Relaxed structures from a DFT study of an adatom of W on free-standing monolayer 2H-MoS2

They can include metastable forms and reference structures, such as a clean host or a free molecule. Learned potentials proposed many of the starting structures, and made any amorphous part.

A slab (Mo36S72W), relaxed in r2SCAN+rVV10:
109
Lattice="19.0338 0 0 -9.5169 16.4837 0 0 0 19" pbc="T T F"
S -1.567 4.672 6.841
S -7.84 15.538 6.84
S -0.03 1.814 6.875
S 15.802 1.809 6.892
S 14.252 4.571 6.929
S 0.02 7.348 6.937
S 12.676 7.323 6.942
S -3.176 7.358 6.915
S -4.752 10.077 6.931
S -1.569 10.09 6.941
S 11.094 10.063 6.941
S -6.318 12.801 6.915
S -3.149 12.827 6.941
S 9.499 12.804 6.928
S 7.881 15.527 6.89
S -4.729 15.573 6.937
S 3.122 1.848 6.967
S 6.323 1.839 6.977
S 9.508 1.836 6.982
S 12.685 1.845 6.976
S 1.575 4.527 6.967
S 4.737 4.566 6.982
S 7.909 4.572 6.982
S 11.082 4.572 6.967
S 3.168 7.303 6.977
S 6.328 7.31 6.982
S 9.497 7.314 6.965
S 1.603 10.081 6.967
S 4.758 10.063 6.982
S 7.915 10.058 6.967
S 0.021 12.833 6.966
S 3.186 12.824 6.981
S 6.354 12.809 6.975
S -1.571 15.578 6.967
S 1.596 15.578 6.981
S 4.754 15.565 6.973
Mo 17.385 2.806 8.347
Mo 9.536 16.399 8.345
Mo -3.177 5.513 8.445
Mo -7.917 13.723 8.445
Mo 6.347 -0.001 8.517
Mo 9.522 0.005 8.535
Mo 12.702 0.012 8.534
Mo 15.876 0.008 8.496
Mo 1.473 2.681 8.524
Mo 4.718 2.738 8.531
Mo 7.914 2.745 8.537
Mo 11.099 2.752 8.534
Mo 14.295 2.763 8.504
Mo 0 5.502 8.476
Mo 3.144 5.464 8.531
Mo 6.324 5.482 8.54
Mo 9.504 5.49 8.529
Mo 12.682 5.496 8.502
Mo -4.76 8.247 8.485
Mo 1.587 8.244 8.518
Mo 4.748 8.228 8.538
Mo 7.921 8.232 8.529
Mo 11.096 8.237 8.504
Mo -1.583 8.252 8.485
Mo -6.341 10.985 8.485
Mo -3.165 10.993 8.493
Mo 0.009 10.996 8.515
Mo 3.179 10.991 8.535
Mo 6.347 10.982 8.534
Mo 9.515 10.982 8.502
Mo -4.748 13.733 8.485
Mo -1.576 13.741 8.514
Mo 1.6 13.744 8.533
Mo 4.775 13.741 8.534
Mo 7.954 13.745 8.503
Mo -6.338 16.48 8.475
S -1.589 4.578 9.98
S 14.295 4.605 10.038
S -3.17 7.322 10.029
S -0.01 7.322 10.048
S -4.756 10.075 10.044
S -6.347 12.824 10.029
S 9.549 12.824 10.037
S -7.933 15.566 9.979
S -4.767 15.561 10.047
S 3.087 1.801 10.064
S 6.314 1.822 10.084
S 9.51 1.835 10.091
S 15.963 1.822 10.111
S 12.712 1.854 10.077
S 1.518 4.519 10.065
S 4.725 4.559 10.094
S 7.918 4.574 10.093
S 11.105 4.589 10.079
S 3.149 7.304 10.085
S 6.335 7.317 10.093
S 9.518 7.326 10.077
S 12.694 7.331 10.051
S -1.588 10.073 10.054
S 1.583 10.073 10.079
S 4.758 10.066 10.091
S 7.941 10.07 10.079
S 11.11 10.074 10.051
S -3.174 12.819 10.054
S 0.004 12.823 10.077
S 3.186 12.825 10.09
S 6.376 12.829 10.077
S -1.588 15.565 10.079
S 1.597 15.577 10.09
S 4.783 15.582 10.074
S 7.973 15.659 10.109
W -0.657 1.45 10.331
S 0.293 2.007 12.16

A slab (Mo36S72W), relaxed in HSE06:
109
Lattice="18.902 0 0 -9.451 16.3696 0 0 0 19" pbc="T T F"
S -1.554 4.639 6.838
S -7.785 15.432 6.838
S -0.029 1.802 6.88
S 15.693 1.798 6.887
S 14.153 4.539 6.922
S -3.152 7.308 6.905
S 0.022 7.296 6.932
S 12.587 7.272 6.931
S -4.717 10.008 6.92
S -1.556 10.021 6.932
S 11.017 9.993 6.931
S -6.273 12.714 6.906
S -3.125 12.74 6.932
S 9.433 12.715 6.922
S 7.827 15.419 6.886
S -4.696 15.468 6.932
S 3.098 1.838 6.969
S 6.278 1.828 6.975
S 9.441 1.825 6.977
S 12.597 1.833 6.97
S 1.565 4.492 6.969
S 4.704 4.534 6.982
S 7.853 4.54 6.978
S 11.004 4.54 6.96
S 3.147 7.251 6.975
S 6.284 7.258 6.978
S 9.429 7.263 6.958
S 1.594 10.011 6.961
S 4.725 9.991 6.977
S 7.859 9.987 6.959
S 0.022 12.745 6.958
S 3.165 12.735 6.974
S 6.311 12.72 6.969
S -1.56 15.472 6.961
S 1.586 15.472 6.974
S 4.723 15.459 6.967
Mo 17.262 2.788 8.341
Mo 9.47 16.283 8.339
Mo -3.157 5.478 8.43
Mo -7.861 13.625 8.43
Mo 6.304 -0.001 8.505
Mo 9.457 0.005 8.521
Mo 12.614 0.012 8.519
Mo 15.767 0.009 8.484
Mo 1.462 2.663 8.521
Mo 4.686 2.72 8.523
Mo 7.859 2.726 8.526
Mo 11.022 2.734 8.52
Mo 14.196 2.745 8.49
Mo 3.124 5.426 8.523
Mo 6.281 5.445 8.531
Mo 0 5.466 8.464
Mo 9.439 5.453 8.515
Mo 12.594 5.459 8.485
Mo -4.726 8.191 8.466
Mo -1.572 8.196 8.469
Mo 1.576 8.188 8.505
Mo 4.716 8.171 8.526
Mo 7.867 8.176 8.515
Mo 11.02 8.181 8.486
Mo -6.295 10.909 8.466
Mo -3.143 10.917 8.475
Mo 0.01 10.92 8.499
Mo 3.158 10.915 8.52
Mo 6.304 10.906 8.52
Mo 9.45 10.906 8.485
Mo -4.714 13.638 8.469
Mo -1.564 13.646 8.499
Mo 1.59 13.649 8.518
Mo 4.743 13.646 8.519
Mo 7.9 13.649 8.49
Mo -6.293 16.365 8.464
S 3.068 1.785 10.049
S 1.505 4.492 10.049
S -1.582 4.552 9.961
S 14.195 4.578 10.014
S -3.15 7.275 10.003
S -0.012 7.274 10.026
S 12.607 7.283 10.025
S -4.723 10.005 10.016
S -1.578 10.004 10.028
S 11.036 10.005 10.025
S -6.301 12.733 10.004
S -3.151 12.729 10.029
S 9.487 12.733 10.014
S -4.732 15.45 10.026
S -7.876 15.453 9.961
S 6.272 1.808 10.066
S 9.446 1.822 10.07
S 12.623 1.841 10.055
S 15.848 1.811 10.088
S 4.693 4.528 10.078
S 7.865 4.544 10.073
S 11.03 4.559 10.056
S 3.127 7.255 10.066
S 6.293 7.268 10.073
S 9.454 7.277 10.054
S 1.572 10.005 10.057
S 4.726 9.997 10.07
S 7.888 10.001 10.056
S 0.004 12.734 10.053
S 3.164 12.737 10.067
S 6.331 12.739 10.054
S -1.575 15.457 10.057
S 1.587 15.469 10.067
S 4.75 15.474 10.052
S 7.917 15.547 10.086
W -0.643 1.445 10.327
S 0.287 1.986 12.162

A slab (Mo36S72W, charge +2), relaxed in HSE06:
109
Lattice="18.902 0 0 -9.451 16.3696 0 0 0 19" pbc="T T F"
S 6.153 12.647 7.607
S 9.407 1.802 7.748
S 12.568 1.814 7.712
S 7.84 4.517 7.748
S 10.998 4.53 7.699
S -1.551 4.561 7.731
S 14.178 4.567 7.679
S 9.43 7.248 7.711
S -3.122 7.292 7.705
S 0.031 7.285 7.747
S 12.62 7.267 7.678
S -4.701 10.017 7.731
S -1.551 10.025 7.747
S 9.617 12.642 7.727
S 7.881 15.647 7.728
S 0.01 1.814 7.823
S 6.256 1.793 7.807
S 15.74 1.848 7.754
S 1.592 4.53 7.788
S 4.709 4.508 7.794
S 3.165 7.268 7.774
S 6.292 7.255 7.762
S 1.601 10.019 7.766
S 4.743 9.989 7.769
S 7.916 9.987 7.761
S 11.046 9.978 7.753
S -6.3 12.742 7.823
S 0.001 12.749 7.774
S -3.157 12.755 7.788
S 3.147 12.754 7.769
S -1.617 15.465 7.795
S 1.554 15.463 7.763
S 4.731 15.503 7.762
S 3.131 1.747 7.861
S -4.797 15.479 7.861
S -7.934 15.427 7.967
Mo 7.878 13.642 8.87
Mo 14.136 2.774 9.245
Mo 12.597 5.454 9.228
Mo 11.046 8.126 9.244
Mo 9.433 0.003 9.318
Mo 12.586 0.021 9.296
Mo 7.856 2.717 9.319
Mo 11.003 2.728 9.266
Mo -1.59 2.776 9.313
Mo 6.295 5.439 9.317
Mo 9.439 5.436 9.266
Mo -3.151 5.473 9.251
Mo 0.005 5.472 9.303
Mo 3.155 5.457 9.335
Mo -4.711 8.176 9.25
Mo -1.559 8.194 9.28
Mo 1.593 8.195 9.311
Mo 4.738 8.181 9.32
Mo 7.887 8.161 9.295
Mo -6.267 10.876 9.312
Mo -3.134 10.909 9.303
Mo 0.018 10.923 9.312
Mo 3.178 10.929 9.314
Mo 6.352 10.9 9.287
Mo -1.572 13.645 9.336
Mo 1.578 13.654 9.321
Mo 4.74 13.692 9.288
Mo 15.733 0.071 9.352
Mo 1.573 2.733 9.369
Mo 4.708 2.71 9.376
Mo 9.503 10.861 9.351
Mo -4.722 13.637 9.369
Mo -3.174 16.363 9.376
Mo 18.809 0.068 9.463
Mo 11.039 13.527 9.462
Mo -6.346 16.343 9.461
S 6.507 12.85 10.734
S 12.579 1.856 10.819
S 15.656 1.958 10.827
S 11.03 4.549 10.799
S -1.6 4.601 10.84
S 14.155 4.583 10.791
S 9.472 7.237 10.818
S 12.621 7.239 10.79
S -3.148 7.276 10.808
S 0.002 7.294 10.847
S 11.099 9.851 10.826
S -4.691 9.955 10.84
S -1.558 9.995 10.847
S 4.767 10.021 10.849
S 3.186 12.758 10.85
S 6.308 1.823 10.909
S 9.453 1.83 10.851
S -0.021 1.935 10.921
S 7.886 4.544 10.851
S 1.567 4.584 10.884
S 4.729 4.557 10.892
S 3.159 7.289 10.872
S 6.316 7.262 10.859
S 1.598 10.017 10.86
S 7.887 9.963 10.851
S -6.211 12.655 10.921
S -3.122 12.706 10.884
S 0.016 12.732 10.873
S -1.565 15.458 10.892
S 1.571 15.479 10.86
S 4.696 15.49 10.852
S 3.134 1.832 10.952
W 8.619 14.07 11.037
S -4.722 15.439 10.952
S -8.032 15.37 11.075
S 9.902 12.249 11.391
S 7.683 16.092 11.393

A slab (Mo36S72W, charge +1, net moment 1 μB), relaxed in HSE06:
109
Lattice="18.902 0 0 -9.451 16.3696 0 0 0 19" pbc="T T F"
S 6.144 12.641 7.626
S 12.564 1.814 7.737
S 10.994 4.529 7.723
S 14.179 4.571 7.701
S 9.429 7.245 7.737
S -3.116 7.295 7.728
S 12.623 7.265 7.701
S 6.244 1.786 7.844
S 9.399 1.799 7.776
S 15.742 1.864 7.784
S 1.593 4.533 7.821
S 4.702 4.5 7.827
S 7.833 4.511 7.776
S -1.549 4.57 7.759
S 6.287 7.25 7.788
S 0.035 7.29 7.773
S 3.166 7.269 7.801
S -4.692 10.015 7.759
S -1.545 10.027 7.773
S 1.605 10.021 7.791
S 4.744 9.989 7.794
S 7.918 9.98 7.789
S 11.06 9.972 7.784
S 9.633 12.629 7.792
S 0.002 12.748 7.801
S -3.153 12.754 7.822
S 3.147 12.755 7.794
S -1.627 15.463 7.827
S 1.546 15.461 7.788
S 4.726 15.508 7.789
S 7.878 15.669 7.792
S 3.117 1.734 7.91
S 0.009 1.826 7.871
S -6.29 12.736 7.871
S -4.816 15.473 7.91
S -7.974 15.403 8.059
Mo 7.873 13.639 8.889
Mo 12.596 5.453 9.249
Mo 9.428 0.001 9.345
Mo 12.578 0.02 9.319
Mo 7.85 2.713 9.348
Mo 10.998 2.727 9.289
Mo 14.132 2.782 9.268
Mo 6.29 5.435 9.345
Mo 9.436 5.433 9.29
Mo -3.15 5.481 9.274
Mo 0.005 5.483 9.332
Mo 11.051 8.119 9.269
Mo -4.704 8.172 9.274
Mo -1.555 8.196 9.304
Mo 1.596 8.199 9.337
Mo 4.737 8.181 9.346
Mo 7.882 8.154 9.319
Mo -3.125 10.904 9.333
Mo 0.023 10.923 9.337
Mo 3.181 10.93 9.339
Mo 6.353 10.9 9.31
Mo 1.578 13.653 9.346
Mo 4.741 13.693 9.31
Mo 15.704 0.094 9.387
Mo 1.57 2.748 9.411
Mo 4.7 2.706 9.413
Mo -1.591 2.8 9.35
Mo 3.155 5.463 9.366
Mo 9.509 10.825 9.387
Mo -6.247 10.863 9.351
Mo -4.711 13.627 9.412
Mo -1.568 13.642 9.366
Mo -3.182 16.358 9.413
Mo 18.785 0.122 9.546
Mo 11.074 13.479 9.546
Mo -6.362 16.334 9.514
S 6.527 12.862 10.741
S 12.575 1.856 10.84
S 11.028 4.548 10.82
S 14.153 4.588 10.812
S 9.47 7.234 10.84
S 12.625 7.234 10.813
S -3.144 7.279 10.832
S 6.304 1.821 10.942
S 9.45 1.828 10.876
S 15.645 1.975 10.859
S 7.884 4.542 10.876
S -1.605 4.623 10.871
S 1.567 4.602 10.918
S 4.725 4.557 10.922
S 0.005 7.302 10.874
S 3.16 7.295 10.9
S 6.313 7.259 10.885
S 11.109 9.833 10.859
S -4.675 9.94 10.871
S -1.55 9.994 10.874
S 1.603 10.02 10.886
S 4.771 10.024 10.873
S 7.884 9.952 10.881
S -3.107 12.698 10.918
S 0.022 12.73 10.9
S 3.191 12.76 10.873
S -1.567 15.455 10.922
S 1.568 15.478 10.885
S 4.685 15.493 10.881
S 3.126 1.832 10.995
S -0.026 1.99 10.979
S -6.165 12.623 10.979
W 8.639 14.082 11.039
S -4.726 15.432 10.995
S -8.046 15.362 11.129
S 9.93 12.235 11.374
S 7.685 16.124 11.374

A slab (Mo36S72W, charge +1, net moment 1 μB), relaxed in HSE06:
109
Lattice="18.902 0 0 -9.451 16.3696 0 0 0 19" pbc="T T F"
S -6.257 12.688 6.91
S -3.133 12.722 6.947
S 3.133 12.722 6.947
S 6.258 12.688 6.91
S 0 1.808 6.995
S 3.165 1.804 6.995
S 6.306 1.831 6.979
S 9.451 1.833 6.975
S 12.596 1.831 6.979
S 15.738 1.804 6.995
S -1.579 4.527 6.99
S 1.58 4.527 6.99
S 4.735 4.547 6.989
S 14.168 4.547 6.989
S 7.881 4.56 6.988
S 11.021 4.56 6.988
S -3.154 7.259 6.977
S 0 7.253 6.975
S 3.155 7.259 6.977
S 6.317 7.284 6.987
S 9.451 7.291 6.994
S 12.585 7.284 6.988
S -4.725 9.984 6.964
S -1.573 9.985 6.958
S 1.573 9.985 6.958
S 4.726 9.984 6.964
S 7.922 10.033 6.998
S 10.98 10.033 6.998
S 0 12.725 6.952
S 9.451 12.749 6.957
S -7.868 15.498 6.957
S -4.724 15.477 6.964
S -1.572 15.468 6.96
S 1.572 15.468 6.96
S 4.724 15.477 6.964
S 7.869 15.498 6.957
Mo -7.817 13.654 8.436
Mo 7.818 13.654 8.436
Mo 6.309 0.002 8.517
Mo 9.451 0.004 8.512
Mo 12.594 0.002 8.517
Mo 1.579 2.709 8.542
Mo 4.735 2.727 8.538
Mo 7.88 2.735 8.53
Mo 11.023 2.735 8.53
Mo 14.168 2.727 8.538
Mo 17.323 2.709 8.542
Mo 0 5.44 8.532
Mo 3.154 5.447 8.534
Mo 15.749 5.447 8.534
Mo 6.307 5.464 8.537
Mo 9.451 5.469 8.54
Mo 12.595 5.464 8.537
Mo -1.575 8.173 8.517
Mo 1.575 8.173 8.517
Mo 4.727 8.18 8.525
Mo 7.886 8.206 8.541
Mo 11.016 8.206 8.541
Mo 14.176 8.18 8.525
Mo -6.298 10.914 8.508
Mo -3.145 10.906 8.502
Mo 0 10.904 8.503
Mo 3.145 10.906 8.502
Mo 6.298 10.914 8.508
Mo -4.711 13.637 8.485
Mo -1.57 13.638 8.501
Mo 1.57 13.638 8.501
Mo 4.711 13.637 8.485
Mo -6.285 16.349 8.536
Mo 6.286 16.349 8.536
Mo 9.451 16.36 8.538
Mo 9.451 10.999 8.562
S -6.286 12.724 10.029
S -3.145 12.727 10.045
S 0 12.726 10.049
S 3.146 12.727 10.045
S 6.287 12.724 10.029
S 0 1.81 10.088
S 3.166 1.806 10.082
S 6.313 1.814 10.078
S 9.451 1.816 10.074
S 12.59 1.814 10.078
S 15.736 1.806 10.082
S -1.578 4.537 10.083
S 1.578 4.537 10.083
S 4.733 4.55 10.084
S 14.169 4.55 10.084
S 7.879 4.552 10.085
S 11.024 4.552 10.085
S -3.148 7.273 10.073
S 0 7.269 10.07
S 3.149 7.273 10.073
S 6.303 7.289 10.082
S 9.451 7.291 10.094
S 12.599 7.289 10.082
S -4.719 10.005 10.057
S -1.573 10 10.055
S 1.573 10 10.055
S 4.719 10.005 10.057
S 7.876 10.05 10.076
S 11.026 10.05 10.076
S -4.696 15.437 10.059
S 4.697 15.437 10.059
S -1.567 15.453 10.057
S 1.568 15.453 10.057
S -7.904 15.435 10.152
S 7.904 15.434 10.152
W 9.451 13.595 10.463
S 9.451 12.245 12.09

A slab (Mo36S72W), relaxed in HSE06:
109
Lattice="18.902 0 0 -9.451 16.3696 0 0 0 19" pbc="T T F"
S 6.1 12.616 7.624
S 14.18 4.575 7.74
S 12.627 7.264 7.74
S 9.393 1.798 7.818
S 12.562 1.818 7.775
S 15.745 1.878 7.823
S 7.829 4.507 7.818
S 10.993 4.528 7.763
S -1.547 4.579 7.802
S 6.284 7.243 7.824
S 9.431 7.242 7.775
S -3.112 7.297 7.767
S 0.036 7.291 7.814
S 3.162 7.266 7.839
S -4.683 10.012 7.802
S -1.543 10.026 7.814
S 1.6 10.018 7.826
S 4.734 9.978 7.819
S 7.923 9.973 7.816
S 11.075 9.967 7.823
S 9.654 12.622 7.839
S -0.002 12.747 7.839
S 3.132 12.752 7.819
S 1.539 15.461 7.824
S 4.723 15.516 7.816
S 7.882 15.69 7.84
S 0.01 1.841 7.922
S 6.236 1.781 7.893
S 1.592 4.537 7.87
S 4.697 4.495 7.874
S -6.276 12.73 7.922
S -3.151 12.752 7.87
S -1.635 15.461 7.873
S 3.105 1.727 7.967
S -4.827 15.467 7.967
S -8.006 15.385 8.144
Mo 7.839 13.619 8.858
Mo 10.996 2.726 9.328
Mo 14.131 2.787 9.307
Mo 9.434 5.431 9.328
Mo -3.15 5.488 9.315
Mo 12.596 5.453 9.288
Mo 11.055 8.115 9.307
Mo -4.698 8.169 9.315
Mo -1.552 8.198 9.346
Mo 6.346 10.898 9.322
Mo 4.735 13.688 9.322
Mo 9.424 0 9.385
Mo 12.574 0.018 9.35
Mo 15.692 0.108 9.418
Mo 7.846 2.711 9.392
Mo -1.59 2.818 9.398
Mo 6.287 5.433 9.385
Mo 0.005 5.491 9.377
Mo 3.154 5.467 9.41
Mo 1.596 8.201 9.376
Mo 4.734 8.179 9.379
Mo 7.878 8.152 9.35
Mo 9.515 10.807 9.418
Mo -6.23 10.855 9.398
Mo -3.118 10.9 9.377
Mo 0.025 10.923 9.376
Mo 3.177 10.928 9.367
Mo -1.564 13.639 9.41
Mo 1.575 13.652 9.379
Mo 4.694 2.703 9.462
Mo 1.567 2.761 9.467
Mo -4.701 13.618 9.467
Mo -3.187 16.355 9.462
Mo 18.77 0.177 9.63
Mo 11.114 13.439 9.629
Mo -6.374 16.327 9.568
S 6.55 12.875 10.729
S 9.45 1.827 10.916
S 12.575 1.852 10.874
S 15.641 1.979 10.899
S 7.882 4.542 10.916
S 11.027 4.547 10.858
S -1.608 4.638 10.916
S 14.152 4.59 10.851
S 9.467 7.236 10.874
S 12.627 7.232 10.851
S -3.141 7.281 10.874
S 0.007 7.309 10.917
S 3.162 7.302 10.94
S 6.312 7.262 10.919
S 11.11 9.828 10.899
S -4.663 9.93 10.916
S -1.542 9.993 10.917
S 1.608 10.022 10.922
S 4.775 10.03 10.898
S 7.878 9.956 10.907
S 0.029 12.728 10.94
S 3.198 12.761 10.898
S 1.569 15.476 10.919
S 4.686 15.486 10.907
S 3.12 1.83 11.046
S 6.301 1.819 10.988
S -0.033 2.036 11.05
S 1.569 4.617 10.966
S 4.724 4.559 10.966
S -6.129 12.594 11.049
S -3.093 12.691 10.966
W 8.677 14.104 10.964
S -4.731 15.427 11.046
S -1.566 15.452 10.966
S -8.054 15.357 11.175
S 9.928 12.236 11.376
S 7.685 16.121 11.376

A slab (Mo36S72W, charge +2), relaxed in r2SCAN+rVV10:
109
Lattice="19.0338 0 0 -9.5169 16.4837 0 0 0 19" pbc="T T F"
S 6.197 12.735 7.599
S 9.472 1.815 7.748
S 12.654 1.827 7.711
S 15.847 1.866 7.748
S 7.894 4.548 7.748
S -1.563 4.595 7.729
S 11.074 4.562 7.699
S 14.276 4.6 7.678
S -3.144 7.342 7.705
S 0.031 7.337 7.747
S 9.496 7.297 7.711
S 12.708 7.316 7.678
S 11.126 10.044 7.748
S -4.732 10.085 7.729
S -1.562 10.095 7.747
S 9.683 12.729 7.716
S 7.935 15.757 7.716
S 0.01 1.832 7.816
S 6.3 1.806 7.806
S 4.742 4.54 7.794
S 1.603 4.563 7.786
S 3.188 7.318 7.774
S 6.336 7.305 7.762
S 1.611 10.088 7.766
S 4.775 10.058 7.767
S 7.971 10.054 7.756
S -6.339 12.829 7.816
S -3.178 12.843 7.786
S 0.001 12.838 7.774
S 3.167 12.842 7.767
S -1.629 15.573 7.794
S 1.564 15.571 7.762
S 4.762 15.612 7.757
S 3.152 1.761 7.857
S -4.829 15.586 7.857
S -7.99 15.534 7.96
Mo 7.936 13.738 8.848
Mo 12.683 5.491 9.236
Mo 9.499 0.004 9.325
Mo 12.674 0.022 9.302
Mo 7.91 2.735 9.327
Mo 11.078 2.747 9.274
Mo -1.603 2.795 9.316
Mo 14.233 2.794 9.251
Mo -3.173 5.511 9.258
Mo 0.005 5.51 9.311
Mo 3.177 5.495 9.343
Mo 6.339 5.477 9.325
Mo 9.504 5.473 9.274
Mo -4.744 8.232 9.258
Mo 4.771 8.238 9.328
Mo 7.942 8.217 9.301
Mo 11.123 8.182 9.25
Mo -1.571 8.251 9.288
Mo 1.604 8.252 9.319
Mo -6.312 10.95 9.316
Mo -3.156 10.985 9.31
Mo 0.018 10.999 9.319
Mo 3.2 11.005 9.32
Mo 6.397 10.977 9.291
Mo -1.584 13.74 9.343
Mo 1.59 13.749 9.328
Mo 4.775 13.787 9.292
Mo 15.843 0.072 9.351
Mo 4.741 2.728 9.383
Mo 1.585 2.752 9.374
Mo 9.57 10.937 9.35
Mo -4.755 13.733 9.374
Mo -3.198 16.478 9.383
Mo 18.937 0.068 9.462
Mo 11.113 13.618 9.462
Mo -6.393 16.456 9.463
S 6.561 12.945 10.739
S 12.666 1.867 10.833
S 15.766 1.969 10.839
S 11.106 4.58 10.816
S 14.254 4.614 10.806
S -3.17 7.327 10.824
S 9.536 7.288 10.833
S 12.709 7.29 10.806
S 11.174 9.922 10.838
S 6.351 1.835 10.925
S 9.518 1.842 10.868
S -0.021 1.943 10.93
S -1.611 4.63 10.854
S 1.578 4.614 10.899
S 4.761 4.587 10.908
S 7.94 4.574 10.867
S 0.002 7.344 10.862
S 3.181 7.34 10.888
S 6.36 7.314 10.875
S -4.726 10.026 10.854
S 7.944 10.036 10.863
S -1.57 10.066 10.862
S 1.61 10.087 10.876
S 4.802 10.094 10.863
S -6.259 12.746 10.929
S -3.146 12.795 10.899
S 0.016 12.822 10.888
S 3.212 12.848 10.863
S -1.578 15.566 10.908
S 1.583 15.587 10.875
S 4.733 15.598 10.863
S 3.153 1.839 10.965
W 8.675 14.169 11.029
S -4.761 15.547 10.965
S -8.099 15.47 11.084
S 9.957 12.342 11.398
S 7.734 16.191 11.401

A slab (Mo36S72W, charge +2), relaxed in rev-vdW-DF2:
109
Lattice="19.0201 0 0 -9.5101 16.4719 0 0 0 19" pbc="T T F"
S 6.192 12.726 7.584
S 9.464 1.812 7.725
S 12.645 1.823 7.687
S 15.839 1.861 7.729
S 7.887 4.545 7.725
S -1.56 4.589 7.709
S 11.065 4.558 7.674
S 14.267 4.596 7.653
S -3.141 7.337 7.683
S 0.031 7.33 7.728
S 6.331 7.302 7.742
S 9.487 7.294 7.687
S 12.698 7.312 7.653
S 11.116 10.041 7.728
S -4.731 10.08 7.709
S -1.562 10.088 7.728
S 1.61 10.081 7.747
S 4.771 10.052 7.75
S 7.965 10.052 7.739
S 9.675 12.724 7.693
S 3.166 12.832 7.75
S 1.564 15.559 7.743
S 4.763 15.598 7.74
S 7.932 15.742 7.694
S 0.01 1.825 7.801
S 3.148 1.758 7.84
S 6.294 1.803 7.787
S 4.737 4.536 7.775
S 1.602 4.557 7.769
S 3.185 7.313 7.756
S -6.339 12.822 7.801
S -3.178 12.835 7.769
S 0.001 12.829 7.756
S -4.829 15.574 7.84
S -1.629 15.561 7.775
S -7.989 15.52 7.949
Mo 7.927 13.727 8.854
Mo 14.221 2.791 9.238
Mo -3.172 5.506 9.247
Mo 12.673 5.487 9.222
Mo -4.743 8.226 9.247
Mo 11.113 8.175 9.238
Mo 9.492 0.004 9.316
Mo 12.667 0.022 9.294
Mo 15.839 0.067 9.345
Mo 7.905 2.734 9.317
Mo 11.07 2.744 9.262
Mo -1.603 2.79 9.31
Mo 0.003 5.505 9.304
Mo 3.175 5.49 9.337
Mo 6.335 5.473 9.316
Mo 9.497 5.47 9.262
Mo -1.571 8.244 9.279
Mo 1.602 8.246 9.312
Mo 4.768 8.233 9.322
Mo 7.937 8.214 9.293
Mo -6.31 10.943 9.31
Mo 9.562 10.938 9.344
Mo -3.156 10.977 9.304
Mo 0.017 10.991 9.313
Mo 3.198 10.997 9.315
Mo 6.392 10.974 9.287
Mo -1.583 13.731 9.337
Mo 1.589 13.74 9.322
Mo 4.775 13.775 9.287
Mo 1.583 2.749 9.37
Mo 4.737 2.727 9.377
Mo -4.754 13.723 9.37
Mo -3.195 16.466 9.377
Mo 18.918 0.066 9.464
Mo 11.101 13.605 9.463
Mo -6.39 16.444 9.46
S 6.551 12.933 10.749
S 12.657 1.867 10.835
S 15.75 1.969 10.841
S 11.098 4.577 10.815
S 14.241 4.611 10.807
S -3.17 7.321 10.826
S 9.531 7.283 10.835
S 12.698 7.283 10.806
S 11.165 9.911 10.841
S 6.348 1.835 10.929
S 9.513 1.842 10.869
S -0.024 1.944 10.942
S -1.613 4.627 10.859
S 1.575 4.612 10.905
S 4.759 4.585 10.912
S 7.936 4.572 10.869
S 0 7.338 10.867
S 3.179 7.334 10.894
S 6.358 7.309 10.879
S -4.724 10.016 10.858
S 7.939 10.031 10.87
S -1.57 10.057 10.867
S 1.607 10.079 10.882
S 4.798 10.086 10.87
S -6.254 12.734 10.941
S -3.144 12.785 10.905
S 0.016 12.812 10.894
S 3.209 12.839 10.87
S -1.576 15.556 10.912
S 1.583 15.578 10.879
S 4.731 15.586 10.87
S 3.152 1.84 10.972
W 8.687 14.167 11.043
S -4.756 15.536 10.972
S -8.087 15.463 11.094
S 9.958 12.32 11.413
S 7.721 16.193 11.416
